Relaxed structures: amorphous SiO2/HfO2 with an oxide layer of 50% Sc and 50% Yb

Each slab has the added oxide between SiO2 below and HfO2 above. Learned potentials melted, quenched and relaxed it. DFT then relaxed only its middle, for up to 12 steps.

A slab (Hf24O108Sc4Si24Yb4), relaxed in r2SCAN:
164
Lattice="10.5 0 0 0 10.5 0 0 0 29" pbc="T T F"
O 0.076 7.246 5.183
O 2.615 6.814 5.359
O 7.717 6.801 5.712
O 5.443 2.107 5.849
O 3.907 4.44 5.763
O 1.752 9.341 5.825
O 6.523 4.466 5.9
Si 1.427 7.761 5.934
O 3.986 0.092 6.009
O 5.176 6.732 6.001
Si 9.23 7.217 6.112
Si 3.738 6.014 6.191
O 6.92 10.473 6.195
Si 5.208 3.607 6.326
O 9.103 8.836 6.298
Si 5.449 0.635 6.529
Si 6.545 5.991 6.468
Si 2.524 10.424 6.756
O 1.488 1.186 6.982
Si 8.323 10.082 6.966
O 9.348 0.839 7.168
O 10.342 3.313 7.196
O 9.539 5.99 7.156
O 1.266 7.563 7.551
Si 0.108 1.765 7.677
O 3.376 6.123 7.776
O 5.057 3.62 7.943
Si 10.142 4.735 7.977
O 5.37 0.556 8.148
O 6.45 5.825 8.119
O 2.964 9.984 8.275
O 7.96 9.428 8.392
Si 2.001 6.512 8.547
O 1.083 5.178 8.587
Si 5.653 4.68 9.006
Si 4.172 0.146 9.154
O 0.579 1.81 9.195
O 9.138 4.436 9.166
O 3.23 1.369 9.869
O 2.247 7.31 9.874
O 6.791 3.967 10.004
Si 8.304 9.189 9.983
O 4.555 5.204 10.059
Si 1.768 1.939 10.324
Si 8.356 3.692 10.349
O 9.051 7.78 10.367
O 4.646 9.81 10.409
O 8.694 2.116 10.484
O 9.38 10.253 10.528
O 1.875 3.459 10.848
O 7.021 9.208 10.985
O 5.013 7.431 11.27
Si 9.666 1.104 11.359
Si 1.94 7.234 11.431
O 0.815 1.269 11.515
Si 4.459 5.941 11.5
Si 5.492 8.952 11.475
O 9.137 4.242 11.688
O 0.414 6.54 11.688
O 2.85 5.955 11.941
Si 9.443 7.41 11.922
Sc 0.695 4.475 11.977
O 2.124 8.621 12.1
O 5.328 5.241 12.622
O 8.289 6.579 12.643
O 9.259 1.16 12.932
O 9.957 8.569 12.924
O 5.333 9.381 13.033
Sc 8.415 4.827 13.577
O 0.08 4.21 13.902
O 6.812 3.817 14.098
Si 5.438 4.643 14.136
Yb 1.646 8.661 14.107
O 3.702 7.599 14.225
Sc 9.158 9.958 14.157
O 3.953 3.929 14.313
Si 4.561 8.962 14.453
Yb 10.454 2.067 14.774
O 3.325 9.939 14.882
O 0.538 10.347 14.869
O 2.156 2.042 15.229
O 5.539 5.812 15.276
O 8.793 5.891 15.313
O 1.347 6.881 15.335
O 8.779 0.967 15.552
Si 3.179 3.244 15.581
O 5.674 8.764 15.627
Hf 0.151 5.342 15.762
Sc 7.189 7.234 15.757
O 8.579 8.815 15.753
Yb 3.453 6.392 16.005
O 2.132 4.406 16.187
O 9.945 3.441 16.37
Yb 2.203 0.281 16.579
O 4.303 3.042 16.706
Hf 8.84 10.296 17.081
O 3.729 7.798 17.522
O 6.746 7.326 17.6
O 0.231 10.422 17.692
O 3.992 0.004 17.76
O 0.162 5.433 17.815
O 7.211 4.669 18.033
O 3.651 5.314 17.993
Hf 5.328 8.941 17.985
O 7.061 10.101 17.953
O 2.025 1.811 18.069
Hf 9.084 3.785 18.192
O 8.537 1.867 18.284
Hf 5.261 3.952 18.335
Hf 1.997 3.869 18.394
O 5.816 2.218 19.052
O 0.229 3.067 19.195
O 8.913 7.568 19.257
Hf 0.321 1.051 19.409
Hf 3.756 1.163 19.409
O 3.58 3.168 19.37
Hf 7.219 6.431 19.378
Hf 3.519 6.752 19.447
O 1.768 7.696 19.392
Hf 7.178 0.874 19.52
Hf 0.123 6.643 19.527
O 5.344 7.726 19.599
O 8.944 5.084 19.911
O 1.894 5.193 19.945
O 5.484 5.18 19.941
O 5.392 10.372 19.95
O 9.055 0.069 19.971
O 2.019 0.18 20.01
O 0.211 1.164 21.598
O 3.702 1.163 21.598
O 7.208 1.159 21.596
O 0.214 6.411 21.579
O 3.698 6.412 21.58
O 7.208 6.405 21.577
O 0.21 3.882 21.791
O 3.71 3.882 21.791
O 7.209 3.877 21.781
O 0.212 9.136 21.781
O 3.708 9.136 21.781
O 7.21 9.132 21.774
Hf 1.959 4.999 22.069
Hf 5.46 4.993 22.065
Hf 8.96 4.993 22.065
Hf 5.46 10.249 22.073
Hf 8.961 10.249 22.074
Hf 1.96 10.255 22.078
Hf 0.209 2.412 23.185
Hf 3.709 2.413 23.184
Hf 7.209 2.41 23.181
Hf 0.211 7.659 23.165
Hf 3.708 7.661 23.166
Hf 7.21 7.658 23.16
O 1.958 6.366 23.544
O 5.458 6.365 23.531
O 8.961 6.362 23.533
O 1.959 1.117 23.561
O 5.46 1.114 23.551
O 8.959 1.112 23.553
O 1.959 3.561 23.604
O 5.463 3.559 23.603
O 8.956 3.557 23.602
O 1.96 8.809 23.597
O 5.462 8.805 23.592
O 8.958 8.802 23.59

A slab (Hf24O108Sc4Si24Yb4), relaxed in r2SCAN:
164
Lattice="10.5 0 0 0 10.5 0 0 0 29" pbc="T T F"
O 3.287 2.171 5.324
O 3.533 9.895 5.268
O 1.272 0.677 5.357
O 3.229 7.18 5.617
O 9.991 2.781 5.711
O 2.45 4.68 5.834
Si 2.821 0.724 5.871
O 5.011 3.895 6.011
O 9.232 0.253 6.06
Si 0.002 1.269 6.118
O 7.404 2.807 6.167
Si 3.462 3.5 6.231
Si 3.416 8.642 6.298
Si 2.376 6.126 6.529
Si 8.826 3.444 6.639
O 8.62 5.064 6.737
O 0.836 6.633 6.691
Si 6.089 3.212 7.015
O 1.993 8.897 7.094
O 4.726 8.61 7.232
O 7.237 9.408 7.185
O 6.768 6.92 7.431
Si 8.752 9.887 7.359
O 3.221 0.674 7.477
O 9.786 8.64 7.532
Si 0.744 7.982 7.621
O 0.48 1.343 7.677
O 5.498 1.942 7.837
O 3.233 3.182 7.83
Si 6.188 8.374 7.849
Si 7.53 5.58 7.853
O 3.021 6.167 8.044
O 6.457 4.384 8.066
O 9.069 2.975 8.181
Si 3.953 1.817 8.379
O 8.807 0.345 8.679
Si 9.789 1.639 8.738
O 1.094 7.582 9.152
O 8.369 5.82 9.255
Si 2.483 6.764 9.468
O 6.057 8.594 9.454
O 3.662 1.458 9.919
O 3.569 7.862 9.986
O 10.391 1.872 10.2
O 2.266 5.589 10.493
Si 4.91 8.465 10.595
Si 8.673 5.446 10.814
O 8.956 3.861 11.01
Si 3.46 0.594 11.268
O 4.566 9.904 11.302
Si 10.06 2.805 11.49
O 7.264 5.709 11.591
O 9.859 6.227 11.607
O 1.946 10.4 11.561
O 5.466 7.602 11.818
O 0.936 3.45 12.107
Sc 1.473 5.53 12.228
O 3.638 1.467 12.606
Si 6.628 6.798 12.557
O 1.479 7.799 12.55
O 9.666 1.811 12.699
Si 1.528 9.366 12.836
O 3.092 5.202 13.309
O 7.752 7.749 13.265
O 10.447 9.676 13.314
Yb 1.568 1.718 13.367
Yb 9.908 7.485 13.406
O 6.624 0.891 13.649
O 5.951 6.1 13.862
Yb 8.703 0.485 14.02
Sc 4.614 0.099 14.089
O 2.385 10.066 14.059
O 6.581 3.494 14.34
O 0.349 5.67 14.27
Si 3.135 4.576 14.742
O 2.318 3.137 14.804
O 5.287 8.95 14.77
Si 6.443 1.963 14.893
Si 6.111 4.904 14.945
O 0.166 1.304 15.15
Sc 6.816 7.968 15.266
O 0.507 7.895 15.368
O 4.997 1.55 15.481
O 4.588 4.673 15.491
O 8.552 9.177 15.558
O 7.838 1.687 15.736
Yb 0.343 3.421 15.807
Si 0.783 6.346 15.8
O 2.258 5.457 15.887
O 7.237 5.551 15.927
Sc 0.218 9.876 15.879
O 10.208 5.357 16.603
O 6.548 7.727 17.289
O 1.61 10.256 17.379
O 1.645 3.309 17.503
O 1.463 7.03 17.516
O 9.517 3.225 17.553
O 7.02 3.426 17.626
Hf 8.325 5.087 17.64
O 9.548 10.46 17.612
O 6.932 0.015 17.675
O 4 6.958 17.732
O 4.112 3.449 17.821
O 4.073 10.416 17.752
Hf 8.067 1.686 17.89
O 9.044 7.042 17.947
Hf 3.038 1.689 17.979
Hf 2.945 5.192 17.983
Hf 2.899 8.68 18.049
Hf 8.114 8.862 17.973
O 6.765 5.418 19.022
Hf 5.66 3.567 19.137
Hf 0.179 6.91 19.145
Hf 5.613 7.082 19.051
Hf 0.322 3.384 19.167
Hf 0.35 10.421 19.181
Hf 5.588 10.479 19.173
O 1.544 1.612 19.326
O 1.485 5.177 19.321
O 6.696 1.756 19.423
O 1.493 8.667 19.443
O 9.49 5.068 19.532
O 6.772 8.756 19.536
O 4.21 1.685 19.605
O 9.48 1.681 19.588
O 4.274 5.239 19.6
O 4.217 8.712 19.599
O 9.501 8.799 19.618
O 5.391 6.958 21.249
O 0.143 3.451 21.269
O 5.39 3.456 21.253
O 0.142 6.953 21.27
O 0.141 10.449 21.267
O 5.389 10.459 21.252
O 2.862 6.956 21.446
O 2.862 10.453 21.448
O 2.865 3.456 21.451
O 8.116 3.459 21.458
O 8.118 6.961 21.458
O 8.115 10.462 21.459
Hf 3.982 1.705 21.734
Hf 3.981 5.208 21.733
Hf 3.981 8.706 21.731
Hf 9.233 1.709 21.753
Hf 9.233 5.209 21.754
Hf 9.233 8.711 21.752
Hf 1.402 3.452 22.848
Hf 6.643 3.46 22.841
Hf 1.401 6.953 22.848
Hf 6.643 6.96 22.838
Hf 1.4 10.451 22.846
Hf 6.641 10.461 22.841
O 0.11 1.702 23.222
O 5.351 1.712 23.209
O 0.105 5.201 23.226
O 5.35 5.213 23.207
O 0.106 8.709 23.225
O 5.35 8.71 23.205
O 2.552 1.702 23.265
O 7.793 1.712 23.276
O 2.548 5.207 23.266
O 7.79 5.21 23.27
O 2.55 8.7 23.266
O 7.79 8.712 23.271

A slab (Hf24O108Sc4Si24Yb4), relaxed in r2SCAN:
164
Lattice="10.5 0 0 0 10.5 0 0 0 28" pbc="T T F"
O 6.418 1.572 5.075
O 6.151 4.342 5.101
O 4.098 6.416 5.076
O 1.29 6.825 5.12
O 8.534 3.008 5.247
O 9.166 7.465 5.22
O 7.341 9.453 5.381
O 0.769 2.7 5.646
Si 6.956 3.012 5.644
O 4.811 10.078 5.64
O 10.021 4.987 5.709
Si 5.498 5.743 5.708
O 6.619 6.899 5.652
Si 6.309 0.128 5.834
Si 10.364 6.546 5.85
Si 2.75 7.057 5.815
Si 7.791 7.989 5.934
O 2.774 8.665 6.046
O 2.642 0.963 6.105
Si 9.867 3.431 6.055
Si 3.431 10.082 6.468
Si 2.055 2.389 6.603
O 3.116 3.634 6.623
O 5.06 5.32 7.214
O 2.64 6.227 7.209
O 6.863 2.955 7.277
O 6.517 0.387 7.419
O 10.346 6.828 7.461
O 8.091 8.083 7.542
O 9.66 3.035 7.63
Si 3.524 4.917 7.567
O 3.594 10.123 8.075
O 1.585 2.335 8.161
Si 6.589 1.735 8.304
Si 9.029 7.041 8.381
O 8.13 5.674 8.555
Si 0.246 2.942 8.806
O 5.061 1.683 8.906
O 0.618 4.466 9.197
O 3.258 4.797 9.156
Si 4.008 0.521 9.404
O 7.531 1.229 9.571
O 9.681 7.772 9.67
Si 1.909 4.948 10.042
O 10.246 2.179 10.136
Si 8.033 5.238 10.143
O 8.119 3.654 10.279
O 3.092 1.463 10.413
O 4.309 9.731 10.37
O 1.423 6.388 10.617
O 6.759 5.803 10.926
Si 10.38 6.941 10.875
O 9.354 5.702 10.952
Si 7.611 0.566 11.079
Si 9.221 2.881 11.19
O 2.215 3.846 11.216
O 4.983 3.269 11.276
Si 3.493 2.717 11.397
O 8.491 9.796 11.42
O 5.874 8.055 11.645
O 6.119 0.327 11.691
Si 5.16 9.503 11.708
O 8.262 1.812 12.01
Si 6.381 6.647 12.263
O 10.364 7.688 12.274
O 9.926 3.656 12.406
O 3.305 2.605 13.027
O 5.275 5.742 13.066
O 0.635 1.637 13.225
O 4.376 9.441 13.15
Sc 1.403 3.531 13.284
Yb 5.551 3.565 13.282
O 7.63 6.896 13.291
Yb 8.8 8.961 13.322
O 2.009 5.408 13.703
Sc 0.939 7.124 13.931
O 0.992 9.436 13.854
Sc 9.089 2.53 14.044
O 6.945 9.49 14.062
Si 0.449 0.417 14.22
O 7.575 3.927 14.242
O 9.335 0.378 14.466
Si 5.447 9.332 14.465
Yb 3.812 6.005 14.716
O 10.445 3.666 15.035
Sc 8.021 5.792 15.021
O 9.82 7.198 15.137
O 4.7 4.043 15.163
O 2.373 7.51 15.189
O 5.04 7.883 15.152
O 4.786 0.059 15.318
Yb 2.682 9.542 15.311
O 1.207 0.76 15.65
O 6.614 6.024 16.581
O 6.332 2.134 16.922
O 9.084 2.058 16.896
O 9.048 5.566 16.9
O 3.835 2.046 17.04
Hf 10.266 3.871 16.993
O 4.003 5.787 16.988
O 1.152 9.086 16.953
Hf 5.019 3.719 17.065
O 6.41 9.218 17.054
O 9.229 9.207 17.133
Hf 10.404 7.414 17.204
O 3.83 9.166 17.166
Hf 5.233 0.421 17.315
Hf 10.455 0.414 17.327
O 1.114 5.372 17.302
Hf 5.291 7.517 17.265
O 0.983 2.55 17.778
Hf 7.768 2.201 18.451
O 6.541 4.034 18.503
Hf 7.744 5.673 18.468
Hf 2.659 5.786 18.506
Hf 7.799 9.207 18.536
Hf 2.631 1.99 18.607
Hf 2.465 9.079 18.592
O 1.414 0.311 18.737
O 1.386 7.378 18.725
O 6.695 0.464 18.783
O 6.655 7.399 18.777
O 3.622 3.905 18.864
O 9.117 3.904 18.916
O 9.192 7.331 18.895
O 3.958 0.385 19.02
O 9.183 0.476 18.999
O 3.938 7.4 18.986
O 2.752 2.154 20.631
O 8.002 2.154 20.634
O 2.752 5.656 20.631
O 8.002 5.655 20.633
O 2.752 9.154 20.631
O 8.002 9.152 20.633
O 0.029 2.151 20.833
O 5.281 2.153 20.829
O 0.029 5.651 20.831
O 5.281 5.652 20.828
O 0.03 9.152 20.83
O 5.28 9.154 20.828
Hf 4.169 0.404 21.115
Hf 9.419 0.399 21.118
Hf 4.168 3.904 21.114
Hf 9.417 3.9 21.119
Hf 4.168 7.403 21.113
Hf 9.417 7.401 21.118
Hf 1.505 2.151 22.218
Hf 6.754 2.152 22.219
Hf 1.505 5.65 22.218
Hf 6.754 5.652 22.218
Hf 1.506 9.15 22.217
Hf 6.753 9.152 22.217
O 0.36 0.4 22.643
O 2.802 0.403 22.587
O 5.609 0.404 22.64
O 8.051 0.401 22.591
O 0.36 3.901 22.646
O 2.8 3.903 22.586
O 5.609 3.904 22.642
O 8.05 3.904 22.592
O 0.361 7.401 22.643
O 2.801 7.403 22.589
O 5.61 7.404 22.64
O 8.051 7.403 22.593

A slab (Hf24O108Sc4Si24Yb4), relaxed in r2SCAN:
164
Lattice="10.5 0 0 0 10.5 0 0 0 29" pbc="T T F"
O 2.559 4.74 5.238
O 5.259 4.156 5.307
O 4.433 6.752 5.252
O 10.474 4.151 5.575
Si 4.066 5.213 5.686
O 2.59 8.597 5.684
O 5.133 9.379 5.747
O 5.955 1.586 5.792
O 7.864 3.404 5.985
O 10.284 9.016 5.963
Si 4.122 8.143 6.091
Si 6.244 3.152 6.172
Si 1.242 4.993 6.189
O 0.971 6.608 6.221
O 7.634 10.082 6.249
Si 6.064 0.06 6.406
Si 1.165 8.214 6.392
Si 9.262 3.897 6.65
Si 8.955 9.348 6.888
O 3.843 5.244 7.285
O 9.126 5.378 7.291
O 8.441 7.936 7.462
O 5.896 3.523 7.718
O 1.379 4.453 7.741
O 4.256 7.725 7.689
O 5.434 0.229 7.906
O 9.848 2.943 7.864
O 1.408 8.662 7.925
O 6.817 6.023 8.065
Si 8.358 6.497 8.142
O 9.446 10.3 8.102
Si 3.867 6.323 8.478
Si 0.545 3.571 8.838
Si 6.134 4.733 8.779
Si 6.218 0.372 9.292
O 7.582 1.311 9.313
Si 2.13 8.449 9.348
O 2.642 6.872 9.395
O 7.123 9.489 9.444
Si 8.502 10.436 9.416
O 4.829 5.48 9.459
O 3.208 9.633 9.543
O 8.923 6.616 9.649
O 1.455 2.515 9.692
O 6.955 4.175 10.035
O 10.429 4.506 10.014
O 5.17 0.735 10.426
O 1.143 8.581 10.627
Si 9.568 5.643 10.761
O 9.246 10.133 10.788
Si 3.896 10.3 10.872
Si 1.737 2.108 11.283
O 2.888 0.938 11.477
Si 6.977 4.568 11.643
O 0.125 6.449 11.705
O 8.538 5.065 11.831
O 4.433 9.124 11.792
O 0.442 1.6 12.041
O 5.976 5.758 12.001
Si 0.834 7.915 12.059
O 2.386 3.375 12.151
O 7.732 8.293 12.177
Si 8.76 9.484 12.205
Sc 5.811 7.726 12.277
O 6.833 3.237 12.519
O 10.264 8.953 12.805
Yb 1.714 5.252 13.026
O 1.996 7.377 12.997
O 8.403 0.198 13.231
Sc 7.36 1.924 13.795
Yb 0.035 0.68 13.872
Yb 3.442 2.579 14
O 5.352 1.637 14.178
O 5.585 7.804 14.171
O 9.334 2.424 14.388
O 0.1 4.92 14.355
O 2.095 1.077 14.498
O 2.73 4.495 14.766
Si 9.597 3.848 15.087
O 8.241 4.65 15.398
Si 5.551 8.505 15.587
O 5.766 10.114 15.639
Yb 8.675 6.63 15.688
O 0.47 10.004 15.71
Si 5.477 1.186 15.803
O 6.922 1.969 16.035
O 3.962 1.746 16.223
Sc 1.507 5.088 16.242
O 4.019 8.372 16.228
Hf 2.203 10.456 16.181
O 0.208 6.851 16.301
O 6.948 7.855 16.29
O 10.476 3.572 16.464
O 1.791 1.14 17.814
O 8.693 6.332 17.839
O 2.023 9.038 17.819
O 5.551 1.082 17.933
O 2.084 3.765 17.861
O 2.196 6.411 17.882
O 9.137 1.192 17.963
Hf 7.306 2.263 18.036
O 5.406 6.484 18.041
Hf 0.328 7.856 18.05
O 9.029 8.829 18.013
Hf 3.806 7.852 18.218
O 5.551 8.942 18.194
Hf 0.192 2.617 18.302
Sc 3.914 2.573 18.277
O 5.865 3.644 18.42
Hf 7.209 7.802 18.362
O 8.693 3.611 18.611
Hf 2.106 5.145 19.476
Hf 5.38 5.231 19.528
Hf 9.124 5.303 19.503
Hf 9.068 10.347 19.482
Hf 1.995 10.445 19.524
Hf 5.513 10.394 19.549
O 0.344 4.12 19.668
O 3.748 4.051 19.738
O 0.327 9.324 19.683
O 3.679 9.302 19.706
O 0.24 6.633 19.755
O 7.33 9.267 19.828
O 3.734 1.321 19.908
O 7.255 1.325 19.908
O 0.308 1.37 19.979
O 7.261 6.326 19.958
O 3.729 6.582 19.985
O 2.015 0.183 21.611
O 5.513 0.184 21.611
O 9.016 0.184 21.611
O 2.013 5.434 21.609
O 5.515 5.435 21.61
O 9.016 5.434 21.608
O 2.015 2.709 21.803
O 5.515 2.71 21.805
O 9.012 2.71 21.803
O 2.014 7.961 21.801
O 5.514 7.961 21.804
O 9.014 7.96 21.803
Hf 0.263 1.595 22.093
Hf 3.764 1.594 22.094
Hf 7.263 1.595 22.094
Hf 0.263 6.845 22.091
Hf 3.764 6.846 22.092
Hf 7.263 6.846 22.092
Hf 2.015 4.181 23.192
Hf 5.515 4.181 23.193
Hf 9.014 4.181 23.192
Hf 2.014 9.431 23.193
Hf 5.515 9.431 23.194
Hf 9.015 9.431 23.194
O 0.265 0.225 23.568
O 3.764 0.225 23.569
O 7.264 0.223 23.568
O 0.263 3.034 23.616
O 3.764 3.034 23.619
O 7.263 3.033 23.621
O 0.263 5.475 23.566
O 3.763 5.475 23.566
O 7.266 5.474 23.566
O 0.265 8.283 23.617
O 3.763 8.283 23.618
O 7.265 8.283 23.62

A slab (Hf24O108Sc4Si24Yb4), relaxed in r2SCAN:
164
Lattice="10.5 0 0 0 10.5 0 0 0 29" pbc="T T F"
O 8.712 0.802 5.362
O 3.571 0.845 5.529
O 0.924 1.578 5.476
O 3.072 6.178 5.517
O 9.361 3.34 5.604
O 2.744 3.464 5.617
O 8.337 8.736 5.803
O 6.132 10.405 5.76
Si 9.87 1.815 5.941
O 0.664 5.128 5.925
Si 2.43 1.911 6.046
O 8.807 6.131 6.013
O 4.128 8.732 5.987
Si 7.721 10.218 6.105
Si 2.249 4.91 6.166
Si 9.651 4.77 6.347
Si 4.583 10.281 6.287
Si 3.612 7.319 6.574
Si 8.448 7.494 6.843
O 9.931 1.533 7.545
O 4.711 6.505 7.452
O 7.008 7.413 7.537
O 2.352 7.602 7.583
O 2.51 1.845 7.673
O 7.852 10.403 7.718
O 2.392 4.998 7.791
O 4.439 0.126 7.89
O 9.295 4.494 7.92
O 9.434 7.773 8.121
O 7.606 2.42 8.214
O 6.715 4.896 8.302
Si 6.062 6.389 8.312
Si 8.604 1.15 8.399
Si 2.115 6.365 8.622
Si 3.667 1.329 8.691
Si 7.96 3.932 8.672
O 4.771 2.489 9.067
O 0.702 6.465 9.362
Si 9.971 7.496 9.59
O 5.768 6.834 9.835
O 9.095 0.792 9.898
O 3.146 6.589 9.862
O 2.837 0.912 10.05
O 10.391 8.98 10.116
O 8.443 3.824 10.191
O 4.634 4.594 10.494
Si 4.885 3.039 10.612
Si 4.498 6.195 10.607
O 8.973 6.856 10.643
Si 9.978 10.33 10.862
O 6.321 2.836 11.402
O 0.859 0.361 11.539
Si 2.352 1.323 11.635
Si 7.87 3.38 11.609
O 3.928 2.278 11.707
O 1.412 2.728 11.931
O 4.592 6.566 12.181
O 8.629 2.161 12.328
O 9.101 10.118 12.264
O 2.579 5.035 12.396
O 7.977 4.69 12.533
Yb 9.258 6.675 12.625
O 2.738 0.463 13.04
Si 1.555 3.939 12.99
O 0.313 8.075 13.012
Si 8.261 0.769 13.118
O 6.696 0.509 13.241
Si 3.886 5.525 13.223
O 0.238 4.914 13.492
Sc 0.895 9.752 13.452
Yb 5.125 1.896 13.562
O 4.893 4.279 13.613
O 7.416 6.984 13.819
Yb 6.848 4.735 14.27
O 2.126 3.399 14.373
O 9.066 0.899 14.569
O 3.511 6.247 14.597
O 6.813 2.709 14.889
Si 10.236 5.102 15.085
O 9.446 6.559 15.134
O 9.09 3.984 15.266
Si 7.883 7.101 15.353
O 4.25 1.718 15.491
O 1.673 8.964 15.692
Hf 8.37 2.172 15.938
Sc 2.925 3.147 16.075
O 7.005 5.904 16.115
Sc 3.119 7.327 16.099
O 7.73 8.519 16.08
Yb 3.22 10.485 16.125
O 0.896 5.285 16.19
O 4.593 8.721 16.282
O 1.766 1.544 16.402
O 7.202 0.713 17.033
Hf 6.294 9.175 17.286
O 4.22 6.216 17.484
Sc 0.568 8.848 17.501
O 9.647 2.84 17.606
O 7.158 3.525 17.634
O 4.547 3.48 17.747
O 10.006 0.108 17.754
O 4.78 0.242 17.836
Hf 6.075 5.346 17.911
O 1.794 3.663 17.959
O 9.788 7.068 17.955
Hf 0.828 1.706 18.128
Hf 5.961 1.938 18.132
O 1.96 7.342 18.054
Hf 0.821 5.568 18.229
O 6.508 7.313 18.238
O 2.075 10.118 18.191
O 7.412 9.28 19.074
Hf 8.634 3.525 19.264
O 7.627 5.369 19.297
Hf 3.609 6.895 19.297
Hf 8.356 7.343 19.306
Hf 3.529 0.133 19.425
Hf 8.801 0.151 19.378
Hf 3.299 3.604 19.384
O 7.471 1.791 19.501
O 2.3 1.807 19.55
O 10.118 4.979 19.712
O 2.294 5.396 19.661
O 4.778 1.857 19.837
O 4.858 5.271 19.786
O 4.347 8.764 19.769
O 9.872 8.87 19.843
O 10.049 1.818 19.877
O 8.819 0.048 21.465
O 3.566 0.054 21.466
O 3.567 3.542 21.457
O 8.822 3.56 21.456
O 3.573 7.031 21.463
O 8.825 7.059 21.455
O 6.096 3.55 21.644
O 6.098 7.047 21.646
O 0.845 0.05 21.671
O 6.091 0.052 21.66
O 0.844 3.553 21.658
O 0.852 7.053 21.655
Hf 4.975 1.802 21.947
Hf 10.232 1.803 21.949
Hf 4.976 5.297 21.941
Hf 10.232 5.305 21.942
Hf 4.983 8.796 21.944
Hf 10.232 8.8 21.954
Hf 7.563 0.052 23.045
Hf 2.316 3.549 23.046
Hf 7.56 3.555 23.037
Hf 2.315 7.045 23.048
Hf 7.566 7.05 23.037
Hf 2.317 0.048 23.054
O 3.606 1.802 23.423
O 8.852 1.809 23.411
O 3.605 5.288 23.417
O 8.852 5.309 23.408
O 3.607 8.792 23.411
O 8.855 8.801 23.42
O 1.165 1.803 23.479
O 6.413 1.808 23.47
O 1.162 5.303 23.475
O 6.411 5.301 23.466
O 1.167 8.795 23.484
O 6.416 8.798 23.468

A slab (Hf24O108Sc4Si24Yb4), relaxed in r2SCAN:
164
Lattice="10.5 0 0 0 10.5 0 0 0 29" pbc="T T F"
O 4.519 5.859 5.327
O 4.384 8.617 5.429
O 6.736 7.377 5.466
O 4.951 3.143 5.662
O 8.844 5.83 5.805
O 5.227 0.574 5.864
Si 5.155 7.275 5.85
O 8.979 3.137 6.004
O 2.621 10.382 6.116
O 0.638 4.596 6.261
Si 4.517 4.554 6.319
Si 4.161 9.939 6.336
Si 8.043 7.101 6.401
O 8.569 0.456 6.51
Si 9.541 4.578 6.52
O 9.036 8.365 6.463
O 1.422 2.11 6.571
Si 5.426 1.963 6.679
Si 8.461 1.982 7.026
O 3.075 4.313 7.012
Si 1.624 3.633 7.126
Si 1.598 0.597 7.152
O 6.899 2.22 7.245
Si 9.264 9.726 7.3
O 0.322 10.137 7.344
O 5.689 4.797 7.425
O 5.017 7.252 7.477
O 7.51 6.721 7.899
O 4.508 1.939 8.033
O 4.37 9.854 7.975
O 9.303 4.631 8.154
Si 6.006 6.187 8.198
O 9.339 2.092 8.407
O 2.257 0.732 8.63
O 1.1 3.578 8.679
Si 3.866 0.668 8.816
O 8.564 9.489 8.767
Si 10.008 3.449 9.039
O 5.582 6.047 9.744
O 4.38 0.51 10.295
Si 8.902 9.816 10.378
O 9.928 3.559 10.627
O 10.274 0.24 10.72
O 3.331 4.706 10.653
Si 4.46 5.794 10.887
O 9.319 8.346 10.956
O 7.591 10.44 11.031
O 3.652 7.253 11.213
O 1.766 9.128 11.316
O 0.912 6.666 11.431
Yb 1.661 3.842 11.534
O 8.911 5.841 11.453
Si 1.023 0.028 11.768
Yb 5.656 0.099 11.811
O 2.058 1.41 11.829
Si 9.116 4.301 11.897
Si 9.829 7.135 11.859
Si 2.164 7.661 11.854
O 5.3 5.699 12.29
O 7.797 3.604 12.415
O 4.793 1.804 12.781
O 10.397 4.208 12.917
O 3.853 9.493 12.928
Si 3.211 1.903 13.051
O 2.713 3.413 13.245
Sc 4.681 7.438 13.258
O 6.313 8.831 13.313
O 0.625 10.349 13.296
O 2.493 7.298 13.439
O 9.83 7.457 13.431
Yb 6.427 4.418 13.778
O 2.911 0.979 14.421
Si 3.413 9.899 14.422
O 8.015 5.484 14.608
Sc 9.692 4.335 14.843
O 5.278 6.108 14.79
Si 6.305 9.432 14.817
O 9.039 1.101 14.896
O 6.588 0.501 15.054
Sc 8.853 7.249 15.207
O 4.718 9.335 15.246
Yb 0.437 0.289 15.275
Sc 1.391 7.346 15.304
O 2.311 9.27 15.428
O 7.021 3.042 15.502
Si 7.713 1.534 15.613
O 0.004 5.943 15.618
O 7.17 8.512 15.801
O 10.294 8.688 15.869
O 10.434 2.928 15.99
Si 4.743 6.201 16.288
O 3.358 7.006 16.319
O 4.811 4.719 17.065
O 7.891 1.65 17.288
O 5.63 7.017 17.406
O 1.782 4.705 17.616
O 8.617 7.23 17.61
O 1.428 7.515 17.634
Hf 3.108 8.841 17.63
O 1.377 10.048 17.555
O 1.779 2.186 17.709
O 5.011 2.189 17.706
Hf 6.788 3.366 17.735
O 8.634 4.301 17.7
O 8.554 9.807 17.722
Hf 0.109 3.534 17.821
O 5.064 9.625 17.754
Hf 6.897 8.67 17.934
Hf 10.25 8.719 17.984
Hf 3.352 3.423 18.06
Hf 5.039 0.713 19.135
Hf 8.5 0.78 19.142
O 6.688 4.895 19.125
Hf 8.609 5.902 19.091
Hf 1.639 6.125 19.087
Hf 1.504 0.819 19.161
Hf 5.11 6.109 19.2
O 3.222 10.207 19.229
O 10.43 5.015 19.308
O 3.415 7.513 19.341
O 10.233 2.225 19.402
O 3.469 4.932 19.422
O 6.801 10.184 19.434
O 6.915 2.263 19.532
O 10.283 10.208 19.467
O 6.812 7.443 19.595
O 10.316 7.456 19.607
O 3.363 2.205 19.672
O 1.594 1.093 21.235
O 5.087 1.091 21.236
O 8.581 1.09 21.237
O 1.591 6.349 21.21
O 5.084 6.344 21.214
O 8.582 6.346 21.211
O 1.591 3.619 21.42
O 5.086 3.617 21.431
O 8.587 3.616 21.426
O 1.593 8.876 21.408
O 5.096 8.874 21.411
O 8.591 8.874 21.409
Hf 3.338 2.501 21.722
Hf 6.836 2.503 21.724
Hf 10.339 2.505 21.718
Hf 3.342 7.757 21.69
Hf 6.841 7.756 21.693
Hf 10.341 7.759 21.689
Hf 1.59 5.097 22.799
Hf 5.087 5.097 22.806
Hf 8.588 5.097 22.801
Hf 1.594 10.335 22.813
Hf 5.093 10.335 22.815
Hf 8.591 10.335 22.814
O 3.34 1.129 23.197
O 6.836 1.131 23.198
O 10.34 1.13 23.188
O 3.335 3.947 23.243
O 6.838 3.95 23.241
O 10.341 3.949 23.235
O 3.336 6.389 23.168
O 6.836 6.389 23.169
O 10.338 6.389 23.16
O 3.344 9.185 23.227
O 6.845 9.186 23.232
O 10.343 9.187 23.227
